Relaxed structures: P42/mnm MgF2(100) on Fm-3m CaTe(100)

3 cells of MgF2(100) on 2 of CaTe(100), with [010] along [011]; the film is strained by −0.9% and −1.9% in the plane and +1.8% along its normal. The learned potential PET-MAD placed the film on the substrate, for up to three pairs of terminations. DFT then relaxed up to 6 Å on each side of the interface, with the rest of the substrate held and the rest of the film rigid, and the same atoms of each slab alone.

The interface (12 Ca, 48 F, 24 Mg and 12 Te atoms), relaxed in r2SCAN+rVV10:
96
Lattice="4.497 0 0 0 8.994 0 0 0 50.4" pbc="T T F"
Te 0.003 -0.001 7.033
Te 0.003 4.496 7.033
Ca 2.253 2.248 7.198
Ca 2.253 6.745 7.198
Ca 0.007 0.003 10.239
Ca 0.007 4.5 10.239
Te 2.251 2.25 10.29
Te 2.251 6.747 10.29
Te 0 0 13.444
Ca 2.248 2.248 13.444
Te 0 4.497 13.444
Ca 2.248 6.745 13.444
Ca 0 0 16.624
Te 2.248 2.248 16.624
Ca 0 4.497 16.624
Te 2.248 6.745 16.624
Te 4.492 4.502 19.718
Ca 2.24 2.235 19.812
Ca 2.24 6.768 19.811
Te 4.488 0.005 19.869
Ca 4.494 4.506 22.785
Te 2.281 2.308 23.006
Te 2.281 6.704 23.006
Ca 4.476 0.01 23.169
F 0.238 4.51 25.03
F 0.224 1.316 25.21
F 0.225 7.707 25.208
Mg 1.15 2.962 25.823
Mg 1.15 6.059 25.821
Mg 1.181 0.015 26.224
F 2.182 4.511 26.653
F 2.212 1.541 26.798
F 2.212 7.481 26.797
F 4.425 3.001 27.408
F 4.425 6.022 27.407
F 4.415 0.015 27.625
Mg 3.439 4.512 28.219
Mg 3.438 1.547 28.339
Mg 3.438 7.476 28.338
F 2.446 0.015 29.162
F 2.48 3.039 29.159
F 2.48 5.984 29.159
F 0.227 1.526 29.805
F 0.231 4.512 29.752
F 0.226 7.498 29.805
Mg 1.177 0.015 30.658
Mg 1.177 3.013 30.658
Mg 1.177 6.011 30.658
F 2.095 1.511 31.553
F 2.095 4.509 31.553
F 2.095 7.507 31.553
F 4.343 0.016 32.096
F 4.343 3.014 32.096
F 4.343 6.012 32.096
Mg 3.426 1.517 32.991
Mg 3.426 4.515 32.991
Mg 3.426 7.513 32.991
F 2.508 0.02 33.887
F 2.508 3.018 33.887
F 2.508 6.016 33.887
F 0.26 1.516 34.429
F 0.26 4.514 34.429
F 0.26 7.512 34.429
Mg 1.177 0.015 35.326
Mg 1.177 3.013 35.326
Mg 1.177 6.011 35.326
F 2.095 1.511 36.221
F 2.095 4.509 36.221
F 2.095 7.507 36.221
F 4.343 0.016 36.764
F 4.343 3.014 36.764
F 4.343 6.012 36.764
Mg 3.426 1.517 37.659
Mg 3.426 4.515 37.659
Mg 3.426 7.513 37.659
F 2.487 0.016 38.542
F 2.487 3.014 38.542
F 2.487 6.012 38.542
F 0.233 1.516 39.136
F 0.233 4.513 39.136
F 0.233 7.511 39.136
Mg 1.181 0.016 40.008
Mg 1.181 3.014 40.008
Mg 1.181 6.012 40.008
F 2.154 1.515 40.863
F 2.154 4.513 40.863
F 2.154 7.511 40.863
F 4.457 0.017 41.551
F 4.457 3.015 41.551
F 4.457 6.013 41.551
Mg 3.375 1.515 42.377
Mg 3.375 4.513 42.377
Mg 3.375 7.511 42.377
F 2.736 0.015 43.349
F 2.736 3.013 43.349
F 2.736 6.011 43.349

The strained slab of P42/mnm MgF2(100) alone (48 F and 24 Mg atoms), relaxed in r2SCAN+rVV10:
72
Lattice="4.497 0 0 0 8.994 0 0 0 32" pbc="T T F"
F 0.461 1.517 6.828
F 0.461 4.515 6.828
F 0.461 7.513 6.828
Mg 1.113 0.018 7.78
Mg 1.113 3.016 7.78
Mg 1.113 6.014 7.78
F 2.196 1.517 8.606
F 2.196 4.515 8.606
F 2.196 7.513 8.606
F 4.392 0.018 9.295
F 4.392 3.016 9.295
F 4.392 6.014 9.295
Mg 3.418 1.517 10.143
Mg 3.418 4.515 10.143
Mg 3.418 7.513 10.143
F 2.469 0.018 11.02
F 2.469 3.016 11.02
F 2.469 6.014 11.02
F 0.223 1.518 11.62
F 0.223 4.516 11.62
F 0.223 7.514 11.62
Mg 1.163 0.019 12.5
Mg 1.163 3.017 12.5
Mg 1.163 6.015 12.5
F 2.082 1.515 13.395
F 2.082 4.513 13.395
F 2.082 7.511 13.395
F 4.329 0.02 13.938
F 4.329 3.018 13.938
F 4.329 6.016 13.938
Mg 3.412 1.521 14.833
Mg 3.412 4.519 14.833
Mg 3.412 7.517 14.833
F 2.494 0.024 15.729
F 2.494 3.022 15.729
F 2.494 6.02 15.729
F 0.246 1.52 16.271
F 0.246 4.518 16.271
F 0.246 7.516 16.271
Mg 1.163 0.019 17.167
Mg 1.163 3.017 17.167
Mg 1.163 6.015 17.167
F 2.082 1.515 18.062
F 2.082 4.513 18.062
F 2.082 7.511 18.062
F 4.329 0.02 18.605
F 4.329 3.018 18.605
F 4.329 6.016 18.605
Mg 3.412 1.521 19.5
Mg 3.412 4.519 19.5
Mg 3.412 7.517 19.5
F 2.474 0.021 20.384
F 2.474 3.019 20.384
F 2.474 6.017 20.384
F 0.219 1.52 20.977
F 0.219 4.518 20.977
F 0.219 7.516 20.977
Mg 1.167 0.021 21.85
Mg 1.167 3.019 21.85
Mg 1.167 6.017 21.85
F 2.14 1.519 22.704
F 2.14 4.517 22.704
F 2.14 7.515 22.704
F 4.443 0.021 23.392
F 4.443 3.019 23.392
F 4.443 6.017 23.392
Mg 3.361 1.519 24.219
Mg 3.361 4.517 24.219
Mg 3.361 7.515 24.219
F 2.722 0.02 25.19
F 2.722 3.018 25.19
F 2.722 6.016 25.19
